Relaxed surfaces of HBO2 (P21/c)

Miller indices refer to the conventional cell with roughly a = 6.8 Å, b = 8.9 Å, c = 7.1 Å, beta = 93.0°. A slab's termination, or an adsorbate's site, needn't be the most stable one. Unless it was free, the lattice is the bulk crystal's, which may come from another functional.

A (102) slab (48 B, 48 H and 96 O atoms), relaxed in r2SCAN:
192
Lattice="8.8672 0 0 0 15.6088 0 0 0 24.1927" pbc="T T F"
O 4.525 6.869 6.161
O 8.776 14.674 6.161
H 4.296 6.063 6.634
H 5.36 7.146 6.556
H 0.138 13.868 6.634
H 7.94 14.951 6.556
O 6.373 0.075 7.422
B 5.91 1.332 7.422
O 4.541 1.589 7.384
B 4.069 2.886 7.411
O 4.939 3.933 7.424
O 6.928 7.879 7.422
B 7.391 9.136 7.422
O 8.759 9.393 7.384
B 0.365 10.691 7.411
O 8.361 11.737 7.424
O 6.77 2.397 7.482
O 2.714 2.994 7.455
B 6.311 3.7 7.51
H 7.642 7.207 7.463
O 6.531 10.201 7.482
O 1.72 10.798 7.455
B 6.99 11.504 7.51
H 5.659 15.011 7.463
H 3.218 0.509 7.564
B 1.861 4.061 7.584
O 7.14 4.738 7.626
O 2.344 5.339 7.574
O 1.941 7.658 7.594
H 1.215 8.314 7.564
B 2.573 11.865 7.584
O 6.161 12.542 7.626
O 2.09 13.143 7.574
O 2.493 15.462 7.594
O 0.534 3.783 7.722
B 1.456 6.392 7.653
O 3.9 11.587 7.722
B 2.977 14.196 7.653
O 0.118 6.159 7.774
O 4.315 13.963 7.774
H 1.07 0.612 7.948
H 3.363 8.417 7.948
H 0.344 2.086 8.002
H 4.089 9.89 8.002
B 8.476 4.846 8.096
B 4.824 12.651 8.096
O 0.371 1.175 8.389
O 4.063 8.979 8.389
O 8.44 4.79 9.666
O 4.861 12.594 9.666
B 0.361 1.147 9.939
B 4.073 8.952 9.939
H 8.451 3.855 10.013
H 4.85 11.66 10.013
H 7.674 5.298 10.057
H 5.627 13.103 10.057
O 8.305 2.203 10.321
O 4.557 7.628 10.294
O 4.996 10.007 10.321
O 8.744 15.433 10.294
O 1.696 1.275 10.429
O 2.737 9.079 10.429
B 6.974 1.931 10.524
O 2.097 3.624 10.52
B 5.887 7.388 10.466
B 6.327 9.735 10.524
O 2.336 11.429 10.52
B 7.414 15.192 10.466
O 6.522 0.626 10.57
B 2.535 2.314 10.577
O 6.125 2.972 10.649
H 5.616 5.461 10.631
O 2.527 5.944 10.598
O 6.356 6.111 10.598
H 3.274 6.592 10.556
O 6.778 8.431 10.57
B 1.898 10.119 10.577
O 7.175 10.777 10.649
H 7.685 13.265 10.631
O 1.906 13.748 10.598
O 6.944 13.916 10.598
H 1.16 14.397 10.556
B 2.986 4.661 10.689
B 1.448 12.466 10.689
O 3.87 2.041 10.784
O 0.564 9.845 10.784
O 4.31 4.413 10.895
O 0.124 12.218 10.895
H 4.002 0.398 11.115
H 1.216 6.757 11.074
H 0.432 8.202 11.115
H 3.217 14.561 11.074
B 4.804 3.079 11.178
B 8.497 10.884 11.178
O 0.446 7.267 11.46
O 3.988 15.072 11.46
O 4.879 2.99 12.733
O 8.422 10.795 12.733
B 0.37 7.178 13.015
B 4.063 14.983 13.015
H 4.865 2.055 13.077
H 5.65 3.501 13.118
H 8.435 9.86 13.077
H 7.651 11.305 13.118
O 8.743 5.844 13.298
O 4.557 13.649 13.298
O 4.998 0.413 13.409
O 8.303 8.217 13.409
B 7.419 5.596 13.504
O 1.692 7.285 13.544
B 5.882 13.401 13.504
O 2.742 15.09 13.544
B 6.332 0.139 13.616
O 2.345 1.827 13.623
H 7.707 3.665 13.637
O 1.923 4.146 13.595
O 6.961 4.314 13.595
H 1.182 4.797 13.562
B 6.969 7.943 13.616
O 2.089 9.631 13.623
H 5.593 11.47 13.637
O 2.511 11.951 13.595
O 6.34 12.118 13.595
H 3.252 12.601 13.562
B 1.893 0.522 13.669
B 1.453 2.87 13.726
O 6.531 6.633 13.673
B 2.541 8.327 13.669
B 2.981 10.674 13.726
O 6.77 14.438 13.673
O 7.171 1.178 13.763
O 6.13 8.983 13.763
O 0.562 0.25 13.872
O 0.123 2.629 13.899
O 3.872 8.055 13.872
O 4.31 10.434 13.899
H 3.24 4.959 14.136
H 1.193 12.764 14.136
H 4.017 6.402 14.18
H 0.416 14.207 14.18
B 8.506 1.306 14.253
B 4.795 9.11 14.253
O 4.006 5.468 14.526
O 0.427 13.272 14.526
O 8.496 1.278 15.804
O 4.805 9.083 15.804
B 4.043 5.411 16.097
B 0.391 13.216 16.097
H 8.523 0.367 16.191
H 7.797 1.841 16.245
H 4.778 8.172 16.191
H 5.504 9.645 16.245
O 4.552 4.099 16.419
O 8.749 11.903 16.419
B 5.89 3.866 16.54
O 4.967 6.475 16.47
B 7.411 11.67 16.54
O 8.333 14.279 16.47
H 5.649 1.944 16.629
O 6.374 2.6 16.599
O 6.777 4.919 16.619
O 2.706 5.52 16.566
B 6.294 6.197 16.609
H 7.652 9.748 16.629
O 6.926 10.404 16.599
O 6.523 12.723 16.619
O 1.727 13.324 16.566
B 7.006 14.001 16.609
O 2.097 0.057 16.71
H 3.208 3.051 16.73
B 1.878 6.558 16.683
O 7.148 7.264 16.738
O 2.337 7.861 16.71
H 1.226 10.855 16.73
B 2.556 14.362 16.683
O 6.153 15.068 16.738
O 4.326 0.864 16.809
B 2.957 1.121 16.77
O 2.494 2.379 16.771
O 0.506 6.325 16.769
B 8.502 7.371 16.782
O 0.108 8.669 16.809
B 1.476 8.926 16.77
O 1.939 10.183 16.771
O 3.928 14.129 16.769
B 4.798 15.176 16.782
H 0.927 3.111 17.636
H 8.73 4.194 17.559
H 3.507 10.916 17.636
H 4.571 11.999 17.559
O 0.091 3.388 18.032
O 4.343 11.193 18.032

A (102) slab (48 B, 48 H and 96 O atoms), relaxed in r2SCAN:
192
Lattice="8.8672 0 0 0 15.6088 0 0 0 27.5723" pbc="T T F"
H 0.798 0.548 5.899
H 3.636 8.352 5.899
O 0.397 0.106 6.651
O 4.036 7.91 6.651
H 0.326 0.783 7.332
H 4.107 8.588 7.332
O 6.441 3.652 9.018
O 4.582 5.159 8.999
O 6.86 11.456 9.018
O 8.719 12.963 8.999
H 5.751 2.966 9.052
O 2.482 3.435 9.068
H 3.223 4.078 9.054
B 5.954 4.897 9.052
B 4.115 6.454 9.128
H 7.55 10.77 9.052
O 1.951 11.24 9.068
H 1.21 11.883 9.054
B 7.347 12.702 9.052
B 0.319 14.258 9.128
O 2.056 1.122 9.158
B 2.955 2.165 9.241
O 6.812 5.965 9.156
O 2.759 6.568 9.21
B 6.353 7.263 9.248
O 2.378 8.926 9.158
B 1.479 9.969 9.241
O 6.489 13.77 9.156
O 1.674 14.372 9.21
B 6.948 15.068 9.248
O 6.114 0.5 9.335
O 4.983 7.495 9.252
B 1.912 7.642 9.268
O 7.187 8.304 9.335
O 8.318 15.299 9.252
B 2.521 15.446 9.268
O 0.586 7.368 9.44
O 3.848 15.173 9.44
O 4.278 1.939 9.45
O 0.156 9.743 9.45
H 1.172 4.254 9.665
H 0.401 5.698 9.721
H 3.261 12.058 9.665
H 4.033 13.503 9.721
B 4.78 0.628 9.796
B 8.521 8.433 9.796
O 0.429 4.772 10.079
O 4.005 12.576 10.079
O 4.82 0.592 11.369
O 8.481 8.397 11.369
B 0.374 4.726 11.638
B 4.059 12.53 11.638
H 5.601 1.094 11.742
H 8.488 7.466 11.718
H 7.7 8.898 11.742
H 4.812 15.27 11.718
O 8.748 3.401 11.965
O 8.316 5.78 12.004
O 4.553 11.206 11.965
O 4.985 13.584 12.004
B 7.415 3.162 12.126
O 1.705 4.844 12.142
B 5.885 10.966 12.126
O 2.728 12.648 12.142
H 1.15 2.356 12.219
O 6.526 4.206 12.23
B 6.983 5.51 12.203
O 2.103 7.194 12.235
H 3.284 10.16 12.219
O 6.774 12.01 12.23
B 6.318 13.314 12.203
O 2.33 14.998 12.235
H 7.677 1.231 12.287
O 1.897 1.708 12.258
O 6.942 1.886 12.25
B 2.546 5.886 12.284
O 6.138 6.552 12.345
H 5.624 9.035 12.287
O 2.536 9.512 12.258
O 6.359 9.691 12.25
B 1.888 13.69 12.284
O 7.163 14.356 12.345
B 1.439 0.427 12.382
B 2.995 8.231 12.382
O 3.881 5.614 12.478
O 0.552 13.418 12.478
O 0.116 0.183 12.597
O 4.317 7.988 12.597
H 3.211 2.524 12.751
H 4.001 3.968 12.803
H 1.222 10.329 12.751
H 0.433 11.772 12.803
B 4.815 6.654 12.874
B 8.485 14.458 12.874
O 3.979 3.031 13.144
O 0.454 10.836 13.144
O 4.888 6.557 14.428
O 8.413 14.361 14.428
B 4.052 2.934 14.698
B 0.382 10.739 14.698
H 4.866 5.62 14.769
H 5.656 7.064 14.821
H 8.434 13.425 14.769
H 7.645 14.868 14.821
O 4.55 1.6 14.975
O 8.751 9.405 14.975
O 4.986 3.975 15.094
O 8.315 11.779 15.094
B 5.872 1.357 15.191
O 2.73 3.037 15.228
B 7.428 9.161 15.191
O 1.704 10.841 15.228
O 6.331 0.076 15.315
H 3.243 0.553 15.286
O 6.764 2.394 15.337
B 6.322 3.702 15.289
O 2.341 5.382 15.343
O 1.925 7.702 15.322
O 6.97 7.881 15.315
H 1.19 8.358 15.286
O 6.537 10.199 15.337
B 6.979 11.507 15.289
O 2.093 13.187 15.343
O 2.508 15.506 15.322
B 1.884 4.078 15.37
O 7.162 4.744 15.43
B 1.452 6.427 15.447
H 7.717 7.233 15.353
B 2.549 11.883 15.37
O 6.139 12.549 15.43
B 2.982 14.231 15.447
H 5.583 15.037 15.353
O 0.551 3.808 15.568
O 0.119 6.187 15.607
O 3.883 11.613 15.568
O 4.314 13.991 15.607
H 1.167 0.69 15.831
H 3.266 8.494 15.831
H 0.379 2.122 15.854
B 8.493 4.863 15.935
H 4.055 9.927 15.854
B 4.808 12.667 15.935
O 0.386 1.191 16.203
O 4.047 8.996 16.203
O 8.438 4.816 17.494
O 4.862 12.621 17.494
B 0.347 1.155 17.777
B 4.087 8.96 17.777
H 8.466 3.89 17.851
H 7.695 5.334 17.907
H 4.835 11.694 17.851
H 5.606 13.139 17.907
O 8.281 2.22 18.133
O 4.589 7.649 18.122
O 5.02 10.024 18.133
O 8.712 15.454 18.122
O 1.68 1.284 18.238
O 2.753 9.089 18.238
B 6.955 1.946 18.304
O 3.884 2.094 18.32
B 2.514 2.325 18.324
B 5.912 7.424 18.331
B 6.346 9.751 18.304
O 0.549 9.898 18.32
B 1.919 10.129 18.324
B 7.389 15.228 18.331
O 6.49 0.662 18.414
O 6.108 3.02 18.362
B 4.752 3.134 18.444
O 2.055 3.623 18.416
O 6.811 8.466 18.414
O 7.193 10.825 18.362
B 8.549 10.939 18.444
O 2.379 11.427 18.416
B 2.913 4.691 18.52
H 5.644 5.51 18.519
O 6.385 6.153 18.504
H 3.116 6.623 18.52
B 1.521 12.495 18.52
H 7.657 13.314 18.519
O 6.916 13.957 18.504
H 1.317 14.427 18.52
O 4.285 4.43 18.573
O 2.426 5.936 18.554
O 0.148 12.234 18.573
O 2.007 13.741 18.554
H 4.76 1 20.24
H 8.541 8.805 20.24
O 4.831 1.678 20.922
O 8.47 9.482 20.922
H 5.231 1.236 21.674
H 8.069 9.04 21.674

A (001) slab (24 B, 24 H and 48 O atoms), relaxed in r2SCAN:
96
Lattice="6.7616 0 0 0 8.8672 0 0 0 28.3845" pbc="T T F"
H 2.057 8.459 6.576
H 0.597 5.571 7.061
O 6.728 6.298 7.099
H 0.788 7.713 7.182
O 1.391 8.504 7.271
B 5.594 5.844 7.772
O 4.585 6.749 7.988
O 5.534 4.557 8.137
O 3.23 0.57 8.555
O 4.103 2.746 8.558
B 3.486 6.328 8.715
B 2.183 8.531 8.783
B 3.119 1.896 8.887
B 4.463 4.054 8.963
O 2.479 7.171 9.045
O 3.356 5.014 9.088
O 1.972 2.342 9.544
O 1.133 0.118 9.652
B 1.008 1.455 9.938
H 2.029 4.878 10.131
H 0.267 7.707 10.311
O 5.075 3.987 10.406
H 5.701 3.22 10.524
O 6.694 1.906 10.648
O 6.457 6.962 10.619
H 0.697 5.635 10.729
O 1.341 4.884 10.854
H 6.131 1.163 10.971
H 4.388 3.995 11.127
B 5.387 7.425 11.337
O 4.392 6.542 11.675
O 5.294 8.743 11.671
O 3.92 1.705 12.141
O 3.067 3.881 12.163
B 1.963 4.81 12.289
B 3.271 6.985 12.347
B 4.245 0.375 12.543
B 2.93 2.551 12.49
O 2.283 6.139 12.704
O 3.136 8.315 12.675
O 1.797 2.107 13.143
O 0.901 4.311 13.145
B 0.8 2.992 13.474
H 1.807 8.448 13.691
H 0.088 5.597 13.873
O 4.887 0.436 13.967
H 5.512 1.205 14.088
O 6.485 2.53 14.18
O 6.287 6.337 14.205
H 0.499 7.662 14.297
O 1.124 8.431 14.417
H 5.922 3.27 14.511
H 4.203 0.419 14.694
B 5.21 5.876 14.911
O 5.109 4.556 15.239
O 4.214 6.761 15.241
O 2.875 0.552 15.71
O 3.727 2.728 15.681
B 1.766 8.492 15.841
B 3.081 6.316 15.895
B 2.74 1.882 16.037
B 4.048 4.057 16.095
O 2.943 4.986 16.221
O 2.091 7.162 16.243
O 0.717 0.124 16.713
O 1.619 2.326 16.71
B 0.623 1.442 17.048
H 1.623 4.872 17.258
H 6.642 7.704 17.414
O 4.67 3.983 17.531
H 5.313 3.232 17.655
O 6.078 6.961 17.737
O 6.316 1.905 17.766
H 0.31 5.647 17.861
O 0.936 4.881 17.979
H 5.744 1.16 18.074
H 3.982 3.989 18.253
B 5.003 7.413 18.446
O 4.878 8.75 18.732
O 4.039 6.525 18.841
O 3.531 1.696 19.339
O 2.655 3.853 19.297
B 1.548 4.813 19.422
B 2.892 6.971 19.498
B 3.828 0.336 19.601
B 2.525 2.539 19.669
O 1.908 6.121 19.826
O 2.78 8.297 19.83
O 0.476 4.31 20.247
O 1.426 2.118 20.397
B 0.416 3.023 20.612
O 4.62 0.363 21.113
H 5.223 1.154 21.202
O 6.045 2.569 21.285
H 5.414 3.296 21.324
H 3.954 0.408 21.808

A (111) slab (36 B, 36 H and 72 O atoms), relaxed in r2SCAN:
144
Lattice="10.0699 0 0 4.7922 10.0688 0 0 0 26.929" pbc="T T F"
O 4.075 6.811 6.716
H 4.896 7.326 6.879
B 13.151 7.412 7.393
O 11.892 6.807 7.467
O 6.052 8.427 7.824
H 5.588 9.27 7.858
O 13.341 8.613 8.016
O 9.635 6.834 8.2
B 10.888 7.347 8.19
H 9.031 5.301 8.268
O 8.646 4.388 8.407
H 7.67 4.468 8.504
O 2.087 1.652 8.594
H 8.959 7.418 8.645
O 9.912 1.05 8.794
H 2.721 2.347 8.822
B 10.894 2.013 8.906
O 5.966 4.338 9.037
O 11.154 8.502 8.962
O 6.574 6.56 9.136
B 6.5 8.016 9.109
B 12.575 9.041 9.094
O 7.683 0.358 9.333
B 8.659 1.289 9.312
B 5.607 5.671 9.252
O 10.573 3.27 9.353
O 7.911 8.441 9.37
H 10.404 9.096 9.48
B 5.144 3.37 9.555
O 3.788 3.613 9.646
B 9.216 3.644 9.686
O 4.311 5.938 9.654
O 8.341 2.513 9.843
B 3.39 4.939 9.77
H 11.566 4.45 9.866
O 5.64 2.207 10.014
H 6.624 2.228 10.021
O 12.163 5.228 10.035
O 5.645 8.546 10.225
B 8.228 9.443 10.2
O 9.556 9.848 10.199
H 5.003 0.737 10.286
H 4.069 8.347 10.351
O 13.122 8.354 10.375
O 9.257 4.59 10.754
B 6.026 9.554 11.06
O 7.338 10.009 11.074
H 12.787 8.753 11.22
H 11.583 5.982 11.362
B 8.331 5.065 11.606
O 7.096 4.465 11.75
O 0.298 0.036 11.87
H 10.268 6.429 12.227
O 11.269 6.395 12.214
O 8.648 6.178 12.353
O 4.881 4.517 12.518
H 2.886 2.051 12.642
H 4.239 2.972 12.6
B 6.147 5.034 12.559
O 12.12 9.507 12.587
O 3.884 2.049 12.705
H 7.96 0.171 12.782
O 1.237 2.095 12.794
B 10.426 0.952 12.955
H 4.232 5.097 12.988
O 9.939 8.766 13.115
B 10.881 9.77 13.101
O 9.069 1.332 13.31
B 10.974 3.333 13.293
O 11.912 4.301 13.256
O 6.437 6.123 13.326
B 7.8 6.622 13.442
B 11.855 5.707 13.487
O 5.793 0.928 13.619
O 3.148 6.206 13.603
B 8.68 8.995 13.636
O 7.743 8.027 13.673
B 8.773 2.559 13.828
O 9.715 3.562 13.814
H 5.353 7.231 13.941
B 4.436 1.308 13.974
O 3.555 0.165 14.135
H 6.902 2.089 14.147
O 0.908 0.21 14.224
H 1.906 0.209 14.287
O 7.535 2.822 14.342
H 5.346 9.357 14.329
B 13.507 7.294 14.37
O 4.704 7.812 14.411
O 11.007 6.15 14.576
O 8.385 5.934 14.715
H 9.386 5.9 14.702
O 4.494 2.224 15.059
O 12.559 7.864 15.179
B 11.323 7.264 15.323
H 8.071 6.347 15.567
H 6.867 3.576 15.709
O 2.247 2.319 15.855
B 3.559 2.775 15.869
O 10.397 7.739 16.175
H 9.859 1.523 16.643
H 5.515 3.981 16.578
O 6.533 3.975 16.554
O 10.098 2.481 16.73
B 11.426 2.885 16.729
O 3.94 3.783 16.704
H 8.238 0.032 16.908
O 9.222 0.053 16.915
O 7.491 7.101 16.894
H 8.088 7.879 17.063
O 11.313 9.815 17.086
B 6.194 7.39 17.159
B 10.438 8.685 17.243
O 5.273 6.39 17.275
O 5.797 8.715 17.283
H 9.25 3.233 17.449
B 4.441 8.958 17.374
B 6.203 0.971 17.617
O 7.179 1.902 17.596
O 11.743 3.887 17.559
O 9.081 9.058 17.576
B 3.978 6.657 17.677
B 7.079 3.288 17.835
B 3.085 4.313 17.82
O 3.01 5.769 17.793
O 13.688 7.991 17.892
B 3.968 0.247 18.023
O 8.5 3.827 17.967
O 4.95 1.21 18.135
H 6.863 9.981 18.107
O 2.705 0.608 18.335
H 10.695 4.911 18.284
H 11.984 7.86 18.425
O 11.008 7.941 18.522
B 8.767 4.981 18.739
O 10.019 5.495 18.729
H 10.623 7.028 18.661
O 6.313 3.716 18.913
H 3.996 3.059 19.071
O 3.532 3.902 19.105
B 6.504 4.916 19.536
O 7.762 5.522 19.462
H 4.689 5.003 20.05
O 5.509 5.518 20.213

A (112) slab (48 B, 48 H and 96 O atoms), relaxed in r2SCAN:
192
Lattice="11.151 0 0 2.7235 13.1382 0 0 0 24.1635" pbc="T T F"
O 11.354 12.628 6.178
H 11.082 11.766 6.507
O 3.453 0.89 6.733
H 4.163 0.244 6.838
O 9.261 7.738 6.806
O 11.492 8.275 6.831
B 10.213 8.746 6.832
H 10.026 6.166 6.946
O 9.843 10.046 6.903
O 2.602 3.04 6.988
O 1.733 5.234 7.047
O 7.549 9.387 7.012
B 8.483 10.423 6.976
O 8.074 11.677 7.023
H 11.564 13.12 6.981
H 11.343 5.188 7.058
B 3.666 2.152 7.153
O 10.331 5.255 7.183
H 2.002 6.156 7.23
B 7.968 8.114 7.163
B 2.747 4.339 7.346
B 12.651 8.77 7.348
O 2.518 7.842 7.498
H 8.652 12.375 7.496
O 4.835 2.606 7.71
O 7.225 7.126 7.712
O 12.804 10.048 7.747
O 3.872 4.81 7.965
H 6.289 7.321 7.979
H 6.171 1.194 8.129
H 4.392 6.395 8.112
B 3.71 8.246 8.094
O 7.859 2.823 8.325
O 6.175 4.535 8.319
O 4.689 7.328 8.281
B 4.9 3.859 8.387
B 7.417 4.093 8.418
H 7.989 6.03 8.362
B 2.829 10.466 8.368
O 6.351 0.306 8.462
O 9.485 1.154 8.482
B 9.183 2.456 8.512
O 3.862 9.538 8.489
B 9.909 4.834 8.619
O 8.406 5.12 8.624
H 10.405 0.944 8.745
O 10.118 3.441 8.745
O 2.896 11.706 8.822
H 11.655 3.111 9.547
O 0.758 0.696 9.578
O 10.661 5.545 9.572
O 5.142 12.079 9.68
B 3.741 12.417 9.723
B 5.951 0.14 9.848
B 1.742 1.61 9.782
O 1.428 2.952 9.833
O 9.754 7.729 9.788
B 6.127 13.033 9.85
O 3.049 1.236 9.912
O 4.63 3.572 9.89
H 5.814 10.628 9.914
B 10.769 6.821 10.008
O 8.893 9.911 9.979
O 7.388 12.621 9.982
H 7.238 9.849 10.108
H 5.078 2.711 10.196
O 6.252 9.773 10.218
H 9.155 10.853 10.218
B 9.885 9.028 10.26
O 6 1.459 10.543
H 4.88 4.322 10.49
O 9.646 12.342 10.474
H 1.896 4.19 10.724
O 11.921 7.186 10.655
O 11.011 9.406 10.919
H 1.703 5.803 11.009
B 10.785 12.806 11.036
H 11.577 11.028 11.125
B 7.143 1.865 11.169
O 2.154 9.126 11.224
O 3.277 12.067 11.177
O 2.118 4.96 11.333
O 3.769 7.381 11.293
B 12.041 8.477 11.329
O 11.823 11.955 11.334
H 13.431 12.044 11.279
O 8.195 0.994 11.379
O 5.36 5.65 11.435
B 3.43 8.718 11.407
B 5.077 6.987 11.469
H 3.688 11.228 11.509
O 7.241 3.165 11.551
B 5.803 9.338 11.647
H 6.287 5.473 11.723
O 6.052 7.903 11.719
O 4.384 9.657 11.692
O 7.822 5.235 12.445
H 7.588 7.665 12.44
O 9.49 3.481 12.472
B 8.071 3.8 12.516
O 6.633 9.973 12.613
H 10.187 1.91 12.655
B 8.797 6.151 12.694
O 8.514 7.488 12.729
O 2.052 1.183 12.83
B 10.445 4.421 12.757
B 1.833 4.661 12.835
O 11.756 8.178 12.831
O 5.68 12.144 12.785
H 0.444 1.094 12.884
O 11.72 4.012 12.939
O 10.106 5.757 12.871
O 10.598 1.071 12.987
H 2.298 2.11 13.039
B 6.732 11.273 12.994
B 3.089 0.332 13.127
O 2.863 3.732 13.244
H 12.172 7.335 13.154
H 11.978 8.948 13.439
O 1.953 5.952 13.509
O 7.874 11.679 13.621
O 4.229 0.796 13.69
H 8.995 8.817 13.673
H 4.72 2.285 13.945
O 7.623 3.365 13.946
B 3.99 4.111 13.903
H 8.797 10.427 13.968
H 6.637 3.289 14.056
O 6.486 0.517 14.181
H 8.061 2.51 14.249
O 4.981 3.227 14.185
B 3.106 6.317 14.155
B 7.747 0.105 14.314
O 9.244 9.567 14.273
O 12.447 10.186 14.33
O 10.825 11.902 14.252
B 7.923 12.998 14.316
B 10.134 0.721 14.441
O 4.12 5.409 14.376
B 12.133 11.529 14.381
O 8.733 1.059 14.483
O 3.213 7.593 14.592
H 2.22 10.027 14.616
O 13.116 12.442 14.585
O 10.979 1.433 15.341
O 3.757 9.697 15.418
H 3.469 12.194 15.418
O 5.469 8.018 15.539
B 3.965 8.304 15.544
O 10.012 3.6 15.674
B 6.458 9.045 15.746
B 4.691 10.683 15.651
O 4.39 11.984 15.682
O 7.523 12.833 15.702
B 11.045 2.672 15.795
H 5.886 7.108 15.801
O 7.7 8.603 15.844
B 8.975 9.28 15.776
O 6.016 10.315 15.839
O 9.185 5.81 15.883
H 7.704 11.944 16.034
B 10.165 4.892 16.07
H 9.482 6.743 16.052
H 7.586 5.817 16.184
O 10.002 8.328 16.199
O 1.071 3.09 16.416
O 6.65 6.013 16.451
O 9.04 10.532 16.454
H 5.222 0.763 16.667
O 11.357 5.296 16.666
B 1.223 4.368 16.815
B 11.127 8.799 16.817
H 11.872 6.982 16.933
B 5.906 5.024 17.001
O 3.544 7.883 16.981
B 10.209 10.987 17.01
O 5.801 1.461 17.141
O 12.142 7.904 17.116
H 2.531 7.951 17.106
H 2.311 0.018 17.182
B 5.391 2.715 17.188
O 6.325 3.751 17.151
H 3.848 6.972 17.218
O 11.272 10.098 17.176
O 4.032 3.092 17.26
B 3.662 4.392 17.331
O 2.382 4.863 17.332
H 9.711 12.894 17.326
O 4.614 5.4 17.357
O 10.422 12.248 17.431
H 2.793 1.372 17.657
O 2.521 0.51 17.986
